Relaxed surfaces of CuSr3Pd2 (P-3m1)

Miller indices refer to the conventional cell with roughly a = 5.2 Å, c = 6.4 Å. A slab's termination, or an adsorbate's site, needn't be the most stable one. Unless it was free, the lattice is the bulk crystal's, which may come from another functional.

A (11-20) slab (5 Cu, 10 Pd and 15 Sr atoms), relaxed in r2SCAN:
30
Lattice="6.4398 0 0 0 9.1132 0 0 0 25.923" pbc="T T F"
Sr 4.675 3.379 7.105
Sr 1.062 5.954 7.556
Sr 3.241 9.111 7.642
Pd 1.51 2.884 7.903
Cu 6.359 0.853 8.003
Pd 4.162 6.195 8.022
Cu 6.299 3.909 9.681
Pd 4.766 1.676 9.904
Pd 2.363 7.447 10.154
Sr 3.224 4.475 10.326
Sr 5.552 7.573 10.275
Sr 1.436 1.364 10.513
Pd 2.319 3.027 12.96
Sr 5.48 2.985 12.96
Sr 1.189 6.012 12.96
Pd 4.399 6.027 12.96
Cu 0.194 8.959 12.96
Sr 3.482 8.962 12.96
Sr 1.436 1.364 15.407
Sr 3.224 4.475 15.594
Sr 5.552 7.573 15.645
Pd 2.363 7.447 15.766
Pd 4.766 1.676 16.016
Cu 6.299 3.909 16.239
Cu 6.359 0.853 17.917
Pd 4.162 6.195 17.897
Pd 1.51 2.884 18.017
Sr 3.241 9.111 18.278
Sr 1.062 5.954 18.364
Sr 4.675 3.379 18.814

A (10-10) slab (6 Cu, 12 Pd and 18 Sr atoms), relaxed in r2SCAN with the first 16 atoms held:
36
Lattice="6.4398 0 0 0 10.523 0 0 0 29.0697" pbc="T T F"
Cu 0 2.631 12.257
Sr 3.22 2.631 12.257
Cu 0 7.892 12.257
Sr 3.22 7.892 12.257
Sr 1.104 0 13.775
Pd 4.334 0 13.775
Sr 1.104 5.261 13.775
Pd 4.334 5.261 13.775
Pd 2.106 2.631 15.294
Sr 5.335 2.631 15.294
Pd 2.106 7.892 15.294
Sr 5.335 7.892 15.294
Cu 0 0 16.813
Sr 3.22 0 16.813
Cu 0 5.261 16.813
Sr 3.22 5.261 16.813
Sr 4.199 0.009 7.57
Cu 0.958 10.518 8.191
Sr 1.36 7.691 9.045
Sr 1.356 2.829 9.053
Pd 4.542 2.342 9.517
Pd 4.533 8.189 9.5
Pd 2.548 10.521 10.173
Sr 5.051 5.265 10.496
Pd 1.833 5.266 10.883
Sr 5.71 10.52 10.86
Pd 4.607 2.626 18.187
Sr 0.729 7.895 18.209
Sr 1.389 2.627 18.573
Pd 3.892 7.894 18.897
Pd 1.898 5.55 19.553
Pd 1.907 10.227 19.57
Sr 5.08 0.201 20.025
Sr 5.083 5.064 20.016
Cu 5.482 7.897 20.878
Sr 2.241 7.883 21.499

A (01-11) slab (8 Cu, 16 Pd and 24 Sr atoms), relaxed in r2SCAN with the first 22 atoms held:
48
Lattice="8.3159 0 0 3.329 9.9825 0 0 0 30.2785" pbc="T T F"
Sr 5.849 3.596 12.022
Sr 7.513 8.587 12.022
Pd 6.624 0.564 12.683
Pd 8.289 5.555 12.683
Sr 0.835 2.495 13.279
Sr 2.5 7.486 13.279
Pd 3.363 4.425 13.876
Pd 5.027 9.416 13.876
Sr 4.138 1.393 14.537
Sr 5.803 6.384 14.537
Cu 6.658 3.326 15.139
Cu 8.322 8.317 15.139
Sr 7.513 0.268 15.741
Sr 9.178 5.259 15.741
Pd 1.637 2.227 16.403
Pd 3.302 7.218 16.403
Sr 4.164 4.158 16.999
Sr 5.829 9.149 16.999
Pd 5.027 1.097 17.596
Pd 6.692 6.088 17.596
Sr 7.467 3.056 18.257
Sr 9.132 8.047 18.257
Sr 3.604 5.92 7.631
Sr 2.006 1.858 8.106
Cu 3.978 8.754 8.472
Sr 6.061 0.503 9.045
Pd 4.642 3.392 9.185
Sr 7.579 5.874 9.299
Pd 6.359 9.117 9.301
Pd 10.517 7.559 9.925
Pd 8.19 2.821 10.21
Cu 4.771 7.123 10.19
Cu 3.627 1.463 10.639
Sr 2.466 4.612 10.907
Sr 4.121 9.93 11.079
Sr 2.543 1.713 19.2
Sr 4.198 7.031 19.371
Cu 8.024 0.198 19.64
Cu 1.894 4.521 20.089
Pd 6.791 8.823 20.069
Pd 4.464 4.084 20.354
Pd 8.622 2.526 20.977
Sr 7.401 5.77 20.98
Pd 10.338 8.251 21.093
Sr 5.591 1.158 21.234
Cu 2.687 2.889 21.807
Sr 4.659 9.786 22.172
Sr 3.06 5.723 22.647

A (01-12) slab (5 Cu, 10 Pd and 15 Sr atoms), relaxed in r2SCAN:
30
Lattice="5.2615 0 0 0 11.1589 0 0 0 25.9848" pbc="T T F"
Sr 0 1.896 7.607
Sr 0 9.325 7.595
Sr 0 5.53 7.665
Pd 2.631 3.73 8.021
Cu 2.631 7.459 8.029
Pd 2.631 11.144 8.093
Pd 0 7.471 10.042
Cu 0 0.004 10.092
Pd 0 3.696 10.214
Sr 2.631 1.881 10.402
Sr 2.631 5.572 10.4
Sr 2.631 9.294 10.439
Pd 2.631 0.024 12.99
Sr 0 1.841 13.027
Cu 2.631 3.721 12.992
Sr 0 5.602 12.958
Pd 2.631 7.418 12.995
Sr 0 9.301 12.992
Sr 2.631 9.307 15.546
Sr 2.631 1.87 15.585
Sr 2.631 5.561 15.583
Pd 0 3.747 15.771
Cu 0 7.439 15.893
Pd 0 11.13 15.943
Pd 2.631 7.458 17.892
Pd 2.631 3.712 17.964
Cu 2.631 11.142 17.955
Sr 0 1.912 18.32
Sr 0 5.546 18.377
Sr 0 9.276 18.39
